Relaxed structures: P63/mmc InGaO3(11-20) on Fm-3m MgO(100)

1 cell of InGaO3(11-20) on 8 of MgO(100), with [1-100] along [011]; the film is strained by +2.9% and −1.6% in the plane and −0.4% along its normal. The learned potential PET-MAD placed the film on the substrate, for up to three pairs of terminations. DFT then relaxed up to 6 Å on each side of the interface, with the rest of the substrate held and the rest of the film rigid, and the same atoms of each slab alone.

The strained slab of P63/mmc InGaO3(11-20) alone (22 Ga, 22 In and 66 O atoms), relaxed in r2SCAN+rVV10:
110
Lattice="5.9181 0 0 0 11.8363 0 0 0 30.24" pbc="T T F"
O 2.498 3.502 6.812
O 0.166 5.683 6.834
O 0.467 9.42 6.812
O 2.799 11.601 6.834
O 4.635 2.002 6.923
O 4.248 7.919 6.922
In 4.466 4.285 7.016
In 4.416 10.203 7.016
Ga 2.816 1.64 7.085
Ga 0.148 7.558 7.085
In 1.488 4.723 8.398
O 3.452 5.62 8.431
In 1.476 10.641 8.398
O 5.431 11.538 8.432
O 1.544 1.531 8.513
Ga 5.541 1.654 8.523
O 1.42 7.449 8.513
Ga 3.341 7.572 8.523
O 5.604 3.604 8.692
O 3.278 9.522 8.693
O 4.453 1.609 10.143
O 2.511 3.612 10.123
O 4.428 7.527 10.143
O 0.452 9.53 10.123
Ga 2.493 1.685 10.197
In 4.457 4.685 10.187
O 0.497 5.671 10.194
Ga 0.471 7.603 10.197
In 4.424 10.604 10.187
O 2.466 11.589 10.194
O 1.448 1.674 11.811
Ga 5.413 1.674 11.811
O 5.434 3.62 11.812
In 1.482 4.633 11.812
O 3.447 5.647 11.811
O 1.516 7.592 11.812
Ga 3.469 7.592 11.812
O 3.447 9.538 11.812
In 1.481 10.551 11.812
O 5.435 11.564 11.811
Ga 2.454 1.674 13.466
O 4.407 1.674 13.465
O 2.475 3.62 13.466
In 4.441 4.633 13.466
O 0.488 5.647 13.465
Ga 0.51 7.592 13.466
O 4.475 7.592 13.466
O 0.488 9.538 13.467
In 4.44 10.551 13.466
O 2.476 11.564 13.465
O 1.448 1.674 15.12
Ga 5.413 1.674 15.12
O 5.434 3.62 15.121
In 1.482 4.633 15.12
O 3.447 5.647 15.119
O 1.516 7.592 15.12
Ga 3.469 7.592 15.12
O 3.447 9.538 15.121
In 1.481 10.551 15.12
O 5.435 11.564 15.119
Ga 2.454 1.674 16.774
O 4.407 1.674 16.774
O 2.475 3.62 16.775
In 4.441 4.633 16.775
O 0.488 5.647 16.774
Ga 0.51 7.592 16.775
O 4.475 7.592 16.775
O 0.488 9.538 16.775
In 4.44 10.551 16.774
O 2.476 11.564 16.774
O 1.448 1.674 18.428
Ga 5.413 1.674 18.428
O 5.434 3.62 18.429
In 1.482 4.633 18.429
O 3.447 5.647 18.428
O 1.516 7.592 18.429
Ga 3.469 7.592 18.429
O 3.447 9.538 18.429
In 1.481 10.551 18.429
O 5.435 11.564 18.428
Ga 2.496 1.685 20.041
O 0.502 5.668 20.049
Ga 0.468 7.603 20.041
O 2.462 11.585 20.049
O 4.454 1.604 20.096
O 2.516 3.617 20.114
In 4.458 4.691 20.055
O 4.427 7.521 20.097
O 0.448 9.534 20.115
In 4.423 10.609 20.055
O 5.602 3.603 21.543
O 3.281 9.521 21.544
O 1.548 1.548 21.724
Ga 5.542 1.651 21.717
O 1.415 7.463 21.724
Ga 3.34 7.57 21.718
In 1.486 4.71 21.847
O 3.441 5.616 21.81
In 1.478 10.625 21.846
O 5.441 11.533 21.808
Ga 2.815 1.637 23.156
In 4.463 4.278 23.231
Ga 0.149 7.555 23.157
In 4.419 10.196 23.231
O 4.639 2.006 23.321
O 4.243 7.923 23.322
O 2.494 3.502 23.448
O 0.163 5.677 23.401
O 0.471 9.42 23.445
O 2.801 11.595 23.401
